Relaxed structures from a DFT study of Ti on Si's site at the Si core of the Frank partial of vacancy type in SiC (P63mc)

They can include metastable forms and reference structures, such as a clean host or a free molecule. Learned potentials proposed many of the starting structures, and made any amorphous part.

The defect in the dipole's cell (C360Si359Ti, charge -1, net moment 1 μB), relaxed in r2SCAN:
720
Lattice="15.9459 -19.0004 0.0069 16.0182 19.0004 0.1043 0 0 12.3107" pbc="T T T"
C 15.936 -9.071 0.031
Si 19.473 -8.434 0.047
C 14.196 -6.485 0.049
C 21.252 -8.998 0.051
C 19.48 -6.548 0.068
Si 15.982 -5.928 0.065
Si 21.236 -5.865 0.071
C 16.03 -4.058 0.099
C 21.25 -4.002 0.089
C 10.71 -3.706 0.065
Si 17.794 -3.436 0.102
Si 12.549 -3.335 0.099
C 17.869 -1.565 0.136
Si 16.131 -0.934 0.149
Si 21.341 -0.909 0.135
C 8.987 2.864 0.118
C 19.485 3.422 0.141
Si 21.246 3.987 0.134
Si 16.031 4.056 0.143
C 10.688 5.604 0.114
Si 7.117 5.746 0.066
C 16.009 5.929 0.117
C 21.274 5.852 0.101
Si 12.458 6.374 0.115
Si 17.771 6.569 0.109
C 7.127 7.653 0.064
C 12.468 8.252 0.095
C 17.769 8.462 0.088
Si 10.66 8.681 0.086
Si 15.993 9.076 0.089
C 10.664 10.562 0.067
C 12.69 -1.51 0.179
Si 10.98 -0.87 0.231
C 16.117 0.931 0.176
Si 19.515 1.549 0.193
Si 14.385 1.55 0.197
C 14.29 3.41 0.155
Si 10.732 3.745 0.15
C 11.041 0.919 0.288
C 21.228 0.914 0.255
Si 9.221 1.024 0.395
Si 6.354 0.23 1.224
C 4.494 -0.358 1.349
C 7.999 -3.316 1.407
C 2.631 -2.903 1.45
Si 4.458 -2.306 1.421
Si 0.795 0.321 1.437
C 25.276 0.459 1.415
C 16.785 -16.754 1.476
C 18.618 -14.201 1.522
C 13.234 -14.035 1.507
Si 15.031 -13.488 1.517
Si 20.406 -13.519 1.548
C 15.043 -11.568 1.544
C 9.729 -11.088 1.524
Si 13.287 -10.819 1.539
C 7.945 -8.383 1.503
Si 11.515 -8.144 1.54
C 6.166 -5.673 1.478
Si 7.971 -5.223 1.463
Si 27.194 0.518 1.523
C 6.348 2.285 1.48
Si 2.663 2.877 1.473
C 20.402 -11.589 1.574
Si 18.608 -10.996 1.562
C 18.598 -9.097 1.58
C 13.267 -8.926 1.556
C 23.925 -8.749 1.601
Si 16.83 -8.455 1.577
Si 22.119 -8.305 1.595
C 16.844 -6.567 1.601
C 22.118 -6.439 1.608
C 11.52 -6.262 1.556
Si 18.61 -5.936 1.61
Si 13.34 -5.83 1.59
Si 23.867 -5.709 1.601
C 18.644 -4.065 1.635
C 13.398 -3.981 1.634
C 23.843 -3.891 1.6
Si 15.183 -3.416 1.643
Si 20.395 -3.403 1.635
Si 9.818 -3.01 1.607
Si 25.494 -2.966 1.595
C 29.124 -2.958 1.588
Si 24.219 -1.089 1.554
C 30.915 -0.311 1.561
C 27.368 2.524 1.572
Si 29.185 3.024 1.584
Si 8.037 3.307 1.631
Si 23.877 3.798 1.585
C 8.028 5.217 1.617
C 23.932 5.651 1.598
Si 25.751 6.013 1.614
Si 9.777 6.097 1.645
Si 20.416 6.506 1.639
C 9.797 7.98 1.627
Si 7.982 8.374 1.605
C 15.123 8.421 1.632
C 20.417 8.391 1.62
Si 23.993 8.725 1.612
Si 13.329 8.94 1.63
Si 18.656 9.075 1.623
C 13.32 10.838 1.61
C 18.643 10.974 1.607
Si 11.511 11.299 1.604
Si 22.203 11.416 1.603
Si 16.86 11.63 1.605
C 11.498 13.213 1.593
C 16.844 13.552 1.588
Si 13.224 14.08 1.592
Si 18.64 14.172 1.58
Si 14.979 16.748 1.568
C 15.275 -1.553 1.688
C 20.482 -1.546 1.67
Si 13.549 -0.914 1.716
Si 18.726 -0.935 1.68
C 13.564 0.927 1.747
C 18.674 0.927 1.725
Si 16.948 1.562 1.716
C 11.677 3.321 1.701
C 16.89 3.439 1.685
C 22.092 3.358 1.669
Si 13.409 3.989 1.69
Si 18.64 4.054 1.677
C 13.371 5.84 1.658
C 18.639 5.932 1.65
Si 15.126 6.535 1.653
C 9.949 -1.179 1.799
Si 11.826 1.507 1.802
Si 22.175 1.498 1.804
C 8.764 -0.069 2.043
C 7.283 -0.559 2.61
Si 7.181 -2.51 2.901
Si 3.568 0.304 2.923
Si 24.47 1.266 2.924
C 14.044 -16.692 3.015
Si 15.872 -16.099 3.02
Si 8.848 -7.847 3.042
C 8.834 -5.947 3.02
Si 5.314 -4.948 3.009
C 5.348 -3.003 2.97
C 1.726 -0.326 2.964
C 3.587 2.237 3.003
Si 5.403 2.907 3.028
C 15.914 -14.172 3.051
Si 17.712 -13.557 3.065
Si 12.381 -13.296 3.051
C 17.718 -11.637 3.094
C 12.385 -11.379 3.073
Si 15.942 -10.969 3.088
Si 21.265 -10.885 3.121
Si 10.637 -10.565 3.065
C 15.936 -9.073 3.108
C 21.253 -8.998 3.129
C 10.602 -8.672 3.073
Si 14.179 -8.364 3.101
Si 19.474 -8.434 3.125
Si 24.799 -8.04 3.141
C 14.196 -6.486 3.126
C 19.481 -6.547 3.146
C 24.801 -6.171 3.139
Si 15.983 -5.928 3.143
Si 21.237 -5.864 3.149
Si 10.662 -5.569 3.095
Si 26.522 -5.263 3.138
C 10.709 -3.706 3.143
Si 22.992 -3.313 3.139
C 26.493 -3.335 3.133
Si 28.165 -2.337 3.114
C 23.153 -1.421 3.12
C 28.078 -0.272 3.081
Si 29.967 0.352 3.093
C 24.703 3.097 3.103
Si 26.542 3.322 3.121
C 5.383 4.871 3.08
C 26.602 5.253 3.146
Si 7.117 5.746 3.143
Si 23.074 6.328 3.144
C 7.127 7.653 3.142
C 23.076 8.206 3.149
C 10.664 10.561 3.144
C 21.305 10.847 3.144
C 15.976 10.977 3.148
Si 14.177 11.548 3.146
Si 19.54 11.585 3.142
C 14.153 13.485 3.131
C 19.531 13.505 3.122
Si 15.932 14.183 3.125
C 15.911 16.112 3.108
Si 17.732 16.749 3.092
C 16.03 -4.059 3.177
C 21.253 -4.001 3.166
Si 17.794 -3.436 3.18
Si 12.549 -3.335 3.177
C 17.868 -1.565 3.215
Si 16.131 -0.934 3.228
Si 21.355 -0.906 3.208
C 8.987 2.864 3.196
C 14.29 3.41 3.233
C 19.489 3.421 3.216
Si 10.732 3.745 3.228
Si 21.25 3.981 3.206
Si 16.03 4.055 3.221
C 10.688 5.603 3.191
C 21.275 5.849 3.178
C 16.009 5.929 3.195
Si 12.457 6.374 3.193
Si 17.771 6.569 3.186
C 12.468 8.251 3.173
C 17.768 8.462 3.166
Si 10.66 8.681 3.164
Si 21.322 8.955 3.156
Si 15.993 9.075 3.167
C 12.69 -1.51 3.257
Si 10.98 -0.87 3.308
C 16.116 0.93 3.257
C 21.257 0.919 3.317
Si 19.532 1.548 3.264
Si 14.385 1.55 3.276
C 11.041 0.919 3.366
Si 9.221 1.024 3.473
Si 6.355 0.23 4.302
C 4.496 -0.357 4.426
Si 7.971 -5.223 4.54
C 7.999 -3.316 4.484
C 2.632 -2.904 4.527
Si 4.459 -2.306 4.499
Si 0.792 0.322 4.513
C 25.285 0.459 4.493
C 16.784 -16.754 4.554
C 18.618 -14.201 4.6
C 13.234 -14.035 4.585
Si 15.031 -13.488 4.595
Si 20.405 -13.519 4.626
C 15.043 -11.568 4.622
C 9.731 -11.094 4.599
Si 18.608 -10.996 4.64
Si 13.286 -10.821 4.616
C 13.267 -8.927 4.633
C 7.946 -8.384 4.58
Si 11.515 -8.143 4.617
C 11.521 -6.261 4.634
C 6.166 -5.673 4.555
Si 24.227 -1.088 4.633
C 30.901 -0.309 4.632
Si 27.192 0.529 4.596
C 6.349 2.285 4.558
Si 2.663 2.877 4.551
Si 14.976 16.752 4.643
C 20.402 -11.589 4.652
C 18.599 -9.097 4.658
C 23.925 -8.749 4.679
Si 16.83 -8.456 4.654
Si 22.119 -8.306 4.673
C 16.845 -6.567 4.678
C 22.118 -6.439 4.685
Si 18.611 -5.936 4.687
Si 13.34 -5.83 4.667
Si 23.867 -5.709 4.679
C 18.646 -4.064 4.713
C 13.398 -3.981 4.712
C 23.845 -3.892 4.677
Si 15.183 -3.416 4.721
Si 20.398 -3.402 4.712
Si 9.817 -3.01 4.685
Si 25.494 -2.968 4.674
C 29.116 -2.939 4.656
C 20.488 -1.544 4.744
C 27.37 2.523 4.654
Si 29.187 3.025 4.664
Si 8.037 3.307 4.709
C 22.093 3.357 4.746
Si 23.879 3.794 4.659
C 8.028 5.217 4.695
C 23.933 5.648 4.673
C 13.371 5.84 4.736
C 18.64 5.93 4.727
Si 25.754 6.003 4.686
Si 9.777 6.096 4.722
Si 15.126 6.535 4.73
Si 20.416 6.505 4.714
C 9.797 7.98 4.705
Si 7.982 8.374 4.683
C 15.123 8.421 4.71
C 20.417 8.39 4.697
Si 23.994 8.724 4.689
Si 13.329 8.939 4.707
Si 18.656 9.075 4.701
C 13.32 10.837 4.687
C 18.643 10.974 4.684
Si 11.511 11.299 4.681
Si 22.203 11.415 4.68
Si 16.86 11.63 4.683
C 11.498 13.214 4.67
C 16.846 13.551 4.665
Si 13.221 14.084 4.665
Si 18.641 14.172 4.657
C 15.274 -1.553 4.766
Si 13.549 -0.915 4.794
Si 18.731 -0.935 4.755
C 13.563 0.927 4.826
C 18.686 0.928 4.799
Si 16.955 1.561 4.791
C 11.677 3.321 4.779
C 16.892 3.438 4.762
Si 13.409 3.989 4.768
Si 18.642 4.052 4.753
C 9.949 -1.179 4.877
Si 11.826 1.507 4.88
Si 22.185 1.499 4.881
C 8.763 -0.069 5.121
C 7.283 -0.56 5.688
C 5.348 -3.003 6.048
Si 7.181 -2.51 5.978
C 1.725 -0.326 6.039
Si 3.567 0.304 5.999
Si 24.474 1.267 5.981
C 14.043 -16.692 6.094
Si 15.872 -16.1 6.099
C 15.914 -14.172 6.13
Si 17.712 -13.557 6.142
Si 12.381 -13.296 6.129
Si 10.637 -10.565 6.14
C 10.602 -8.672 6.149
Si 8.848 -7.847 6.119
C 8.834 -5.947 6.097
Si 5.314 -4.948 6.087
C 28.075 -0.272 6.146
C 3.587 2.237 6.08
Si 5.403 2.907 6.106
C 17.718 -11.637 6.172
C 12.385 -11.38 6.151
Si 15.942 -10.969 6.166
Si 21.265 -10.885 6.199
C 15.936 -9.073 6.186
C 21.253 -8.998 6.206
Si 14.179 -8.364 6.178
Si 19.474 -8.434 6.203
Si 24.799 -8.041 6.219
C 14.196 -6.486 6.203
C 19.481 -6.547 6.223
C 24.802 -6.172 6.216
Si 15.983 -5.928 6.22
Si 21.237 -5.864 6.227
Si 10.662 -5.57 6.172
Si 26.522 -5.264 6.216
C 21.253 -4.001 6.244
C 10.709 -3.706 6.221
Si 22.992 -3.315 6.216
C 26.494 -3.336 6.211
Si 28.165 -2.337 6.192
C 23.154 -1.424 6.196
Si 29.966 0.352 6.171
C 24.702 3.098 6.181
Si 26.541 3.323 6.201
C 5.383 4.871 6.158
C 26.602 5.253 6.223
Si 7.117 5.746 6.221
Si 23.074 6.329 6.219
C 7.127 7.653 6.219
C 23.076 8.207 6.225
C 17.769 8.462 6.243
Si 10.66 8.681 6.241
Si 21.321 8.955 6.232
Si 15.993 9.075 6.244
C 10.664 10.561 6.222
C 21.305 10.847 6.221
C 15.976 10.977 6.225
Si 14.177 11.548 6.221
Si 19.54 11.585 6.22
C 14.153 13.485 6.203
C 19.531 13.505 6.2
Si 15.932 14.184 6.2
C 15.91 16.112 6.181
Si 17.731 16.749 6.168
C 16.03 -4.058 6.254
Si 17.795 -3.436 6.257
Si 12.549 -3.335 6.255
C 17.87 -1.564 6.291
C 12.689 -1.51 6.335
Si 16.132 -0.934 6.305
Si 21.357 -0.907 6.286
C 16.12 0.93 6.333
Si 19.538 1.548 6.342
C 8.987 2.864 6.273
C 14.291 3.41 6.311
C 19.489 3.421 6.294
Si 10.732 3.745 6.306
Si 21.25 3.983 6.281
Si 16.032 4.055 6.298
C 10.688 5.603 6.269
C 21.275 5.85 6.254
C 16.009 5.929 6.272
Si 12.457 6.374 6.271
Si 17.772 6.568 6.264
C 12.468 8.251 6.25
Si 10.979 -0.87 6.386
C 11.04 0.919 6.444
C 21.266 0.918 6.398
Si 14.387 1.55 6.353
Si 9.221 1.024 6.551
Si 6.354 0.23 7.379
C 4.494 -0.358 7.504
C 16.784 -16.754 7.632
C 6.166 -5.673 7.633
Si 7.971 -5.223 7.618
C 7.999 -3.316 7.562
C 2.631 -2.904 7.604
Si 4.458 -2.306 7.576
Si 0.793 0.321 7.588
C 25.274 0.456 7.559
C 6.348 2.285 7.635
Si 2.663 2.877 7.628
C 18.618 -14.201 7.677
C 13.233 -14.035 7.664
Si 15.03 -13.488 7.673
Si 20.406 -13.519 7.704
C 15.043 -11.568 7.7
C 20.402 -11.589 7.729
C 9.729 -11.088 7.674
Si 18.608 -10.996 7.717
Si 13.286 -10.819 7.694
C 18.598 -9.097 7.735
C 13.267 -8.926 7.71
Si 16.83 -8.455 7.731
C 7.945 -8.383 7.658
Si 11.514 -8.144 7.695
C 11.52 -6.262 7.711
Si 13.34 -5.83 7.745
C 29.123 -2.957 7.725
Si 24.222 -1.096 7.711
C 30.909 -0.31 7.705
Si 27.188 0.521 7.668
C 27.366 2.524 7.737
Si 29.184 3.024 7.743
Si 23.875 3.803 7.733
C 23.931 5.653 7.748
C 11.498 13.212 7.748
C 16.844 13.552 7.742
Si 13.223 14.079 7.739
Si 18.64 14.172 7.734
Si 14.977 16.748 7.718
C 23.925 -8.749 7.757
Si 22.119 -8.306 7.75
C 16.844 -6.567 7.756
C 22.118 -6.44 7.763
Si 18.611 -5.936 7.765
Si 23.867 -5.712 7.756
C 18.645 -4.064 7.79
C 13.398 -3.981 7.789
C 23.845 -3.896 7.754
Si 15.183 -3.417 7.798
Si 20.396 -3.402 7.789
Si 9.817 -3.01 7.763
Si 25.495 -2.971 7.753
C 15.275 -1.553 7.842
C 20.485 -1.543 7.82
Si 18.73 -0.935 7.832
Si 8.037 3.307 7.786
C 16.893 3.438 7.839
C 22.089 3.363 7.824
Si 13.409 3.989 7.845
Si 18.642 4.053 7.83
C 8.028 5.217 7.773
C 13.371 5.84 7.814
C 18.64 5.93 7.805
Si 25.751 6.014 7.76
Si 9.776 6.097 7.8
Si 15.126 6.535 7.808
Si 20.417 6.505 7.791
C 9.797 7.98 7.783
Si 7.982 8.374 7.761
C 15.123 8.421 7.787
C 20.418 8.39 7.775
Si 23.993 8.726 7.765
Si 13.33 8.94 7.785
Si 18.656 9.075 7.778
C 13.32 10.838 7.764
C 18.643 10.974 7.762
Si 11.511 11.299 7.759
Si 22.203 11.416 7.758
Si 16.86 11.63 7.76
Si 13.549 -0.915 7.871
C 13.564 0.927 7.902
C 18.69 0.928 7.877
Si 16.957 1.561 7.869
C 11.677 3.321 7.856
C 9.949 -1.179 7.955
Si 11.826 1.507 7.957
Si 22.175 1.509 7.968
C 8.763 -0.069 8.199
C 7.282 -0.56 8.765
Si 24.445 1.285 9.016
C 5.347 -3.003 9.125
Si 7.181 -2.51 9.056
C 1.724 -0.327 9.117
Si 3.566 0.304 9.077
C 14.038 -16.695 9.174
Si 15.87 -16.101 9.177
C 15.915 -14.172 9.207
Si 17.712 -13.557 9.22
Si 12.381 -13.29 9.206
C 17.718 -11.637 9.249
C 12.386 -11.375 9.229
Si 15.944 -10.967 9.243
Si 10.636 -10.565 9.218
C 10.601 -8.672 9.227
Si 8.847 -7.847 9.197
C 8.834 -5.947 9.175
Si 10.662 -5.57 9.25
Si 5.314 -4.948 9.165
C 28.116 -0.345 9.173
Si 29.967 0.339 9.248
C 3.587 2.236 9.158
Si 5.403 2.907 9.183
C 5.383 4.871 9.236
Si 17.73 16.748 9.246
Si 21.264 -10.885 9.277
C 15.936 -9.071 9.263
C 21.252 -8.998 9.284
Si 14.179 -8.363 9.256
Si 19.473 -8.435 9.28
Si 24.799 -8.04 9.297
C 14.196 -6.485 9.281
C 19.48 -6.548 9.301
C 24.801 -6.171 9.296
Si 15.983 -5.928 9.298
Si 21.235 -5.867 9.304
Si 26.523 -5.263 9.294
C 16.03 -4.058 9.331
C 21.249 -4.005 9.321
C 10.709 -3.706 9.298
Si 17.794 -3.436 9.334
Si 12.549 -3.335 9.332
Si 22.988 -3.323 9.289
C 26.497 -3.335 9.289
Si 28.178 -2.348 9.259
C 23.136 -1.441 9.264
C 24.695 3.106 9.252
Si 26.533 3.354 9.275
C 26.597 5.274 9.292
C 10.688 5.604 9.347
Si 7.117 5.746 9.299
C 16.009 5.929 9.35
C 21.275 5.852 9.332
Si 23.075 6.33 9.298
Si 12.458 6.374 9.348
Si 17.772 6.569 9.341
C 7.127 7.653 9.297
C 23.077 8.207 9.304
C 12.468 8.252 9.328
C 17.769 8.462 9.321
Si 10.66 8.681 9.319
Si 21.322 8.955 9.31
Si 15.993 9.076 9.322
C 10.664 10.561 9.3
C 21.305 10.847 9.299
C 15.976 10.978 9.303
Si 14.176 11.549 9.3
Si 19.539 11.585 9.297
C 14.151 13.487 9.283
C 19.53 13.506 9.277
Si 15.931 14.184 9.278
C 15.909 16.112 9.259
C 17.869 -1.565 9.368
C 12.69 -1.51 9.412
Si 16.131 -0.934 9.382
Si 21.35 -0.91 9.364
C 16.118 0.93 9.408
Si 19.537 1.549 9.424
Si 14.386 1.55 9.429
C 8.987 2.864 9.351
C 14.291 3.41 9.388
C 19.489 3.422 9.373
Si 10.732 3.745 9.383
Si 21.248 3.987 9.361
Si 16.031 4.055 9.376
Si 10.98 -0.87 9.464
C 11.04 0.919 9.521
C 21.271 0.919 9.486
Si 9.221 1.024 9.628
Si 6.354 0.23 10.457
C 7.999 -3.316 10.64
C 4.494 -0.358 10.581
C 25.102 0.474 10.611
C 16.783 -16.755 10.709
C 13.244 -14.019 10.741
C 7.945 -8.383 10.736
C 6.166 -5.673 10.711
Si 7.971 -5.223 10.696
C 2.631 -2.903 10.682
Si 4.458 -2.306 10.654
Si 0.791 0.32 10.668
C 6.348 2.285 10.713
Si 2.662 2.876 10.706
C 18.618 -14.201 10.755
Si 15.035 -13.481 10.75
Si 20.405 -13.519 10.781
C 15.047 -11.563 10.777
C 20.402 -11.589 10.807
C 9.73 -11.089 10.755
Si 18.608 -10.997 10.795
Si 13.288 -10.817 10.771
C 18.598 -9.097 10.813
C 13.267 -8.925 10.788
C 23.925 -8.749 10.834
Si 16.83 -8.455 10.809
Si 22.119 -8.305 10.828
Si 11.515 -8.144 10.773
C 16.844 -6.567 10.834
C 22.119 -6.438 10.841
C 11.52 -6.261 10.789
Si 18.61 -5.936 10.843
Si 13.34 -5.83 10.822
Si 23.868 -5.707 10.835
C 23.845 -3.888 10.834
Si 9.817 -3.01 10.84
Si 25.499 -2.961 10.831
C 29.12 -2.947 10.812
Si 24.177 -1.105 10.784
C 30.905 -0.315 10.787
Ti 27.139 0.543 10.759
C 27.356 2.645 10.815
Si 29.184 3.041 10.821
Si 23.877 3.796 10.816
C 23.931 5.65 10.828
Si 25.751 6.012 10.843
Si 7.982 8.374 10.838
Si 23.993 8.726 10.844
C 13.32 10.838 10.842
C 18.643 10.975 10.84
Si 11.511 11.299 10.837
Si 22.203 11.416 10.836
Si 16.86 11.63 10.838
C 11.498 13.213 10.826
C 16.844 13.552 10.82
Si 13.222 14.084 10.821
Si 18.64 14.172 10.812
Si 14.977 16.747 10.798
C 18.644 -4.065 10.868
C 13.398 -3.981 10.867
Si 15.183 -3.416 10.876
Si 20.395 -3.404 10.867
C 15.275 -1.553 10.92
C 20.482 -1.546 10.899
Si 13.549 -0.914 10.949
Si 18.727 -0.935 10.91
Si 16.951 1.562 10.945
Si 8.037 3.307 10.864
C 11.677 3.321 10.934
C 16.891 3.439 10.917
C 22.086 3.365 10.907
Si 13.409 3.989 10.923
Si 18.641 4.054 10.909
C 8.028 5.217 10.85
C 13.371 5.84 10.891
C 18.64 5.931 10.883
Si 9.777 6.097 10.877
Si 15.126 6.535 10.886
Si 20.416 6.506 10.87
C 9.797 7.98 10.86
C 15.123 8.421 10.865
C 20.418 8.391 10.853
Si 13.33 8.94 10.863
Si 18.656 9.075 10.856
C 9.949 -1.179 11.032
C 13.564 0.927 10.979
C 18.68 0.928 10.952
Si 11.826 1.507 11.034
Si 22.141 1.517 11.08
C 8.763 -0.069 11.276
C 7.282 -0.56 11.843
Si 7.181 -2.51 12.134
C 14.039 -16.697 12.248
Si 5.314 -4.948 12.242
C 5.347 -3.003 12.203
C 1.724 -0.327 12.196
Si 3.567 0.304 12.155
Si 24.422 1.286 12.181
C 3.587 2.237 12.236
Si 15.869 -16.101 12.253
C 15.915 -14.172 12.284
Si 17.712 -13.557 12.298
Si 12.382 -13.288 12.285
C 17.718 -11.637 12.327
C 12.386 -11.374 12.306
Si 15.944 -10.967 12.322
Si 10.636 -10.565 12.297
C 10.601 -8.672 12.305
Si 14.179 -8.363 12.334
Si 8.847 -7.847 12.275
C 8.833 -5.947 12.253
Si 10.662 -5.57 12.328
Si 29.97 0.335 12.332
Si 5.403 2.907 12.261
C 24.702 3.109 12.338
C 5.383 4.871 12.313
C 15.91 16.112 12.339
Si 17.73 16.748 12.324
Si 21.264 -10.885 12.354
Si 24.799 -8.039 12.375
C 24.802 -6.17 12.373
Si 26.523 -5.262 12.371
Si 22.987 -3.315 12.374
C 26.498 -3.334 12.368
Si 28.181 -2.346 12.362
C 23.136 -1.424 12.357
C 28.129 -0.35 12.371
Si 26.537 3.358 12.36
C 26.599 5.276 12.388
Si 23.074 6.328 12.378
C 23.076 8.207 12.382
Si 21.322 8.955 12.389
C 21.305 10.847 12.377
C 15.976 10.978 12.381
Si 14.176 11.549 12.378
Si 19.539 11.585 12.375
C 14.152 13.487 12.363
C 19.53 13.506 12.355
Si 15.931 14.184 12.357
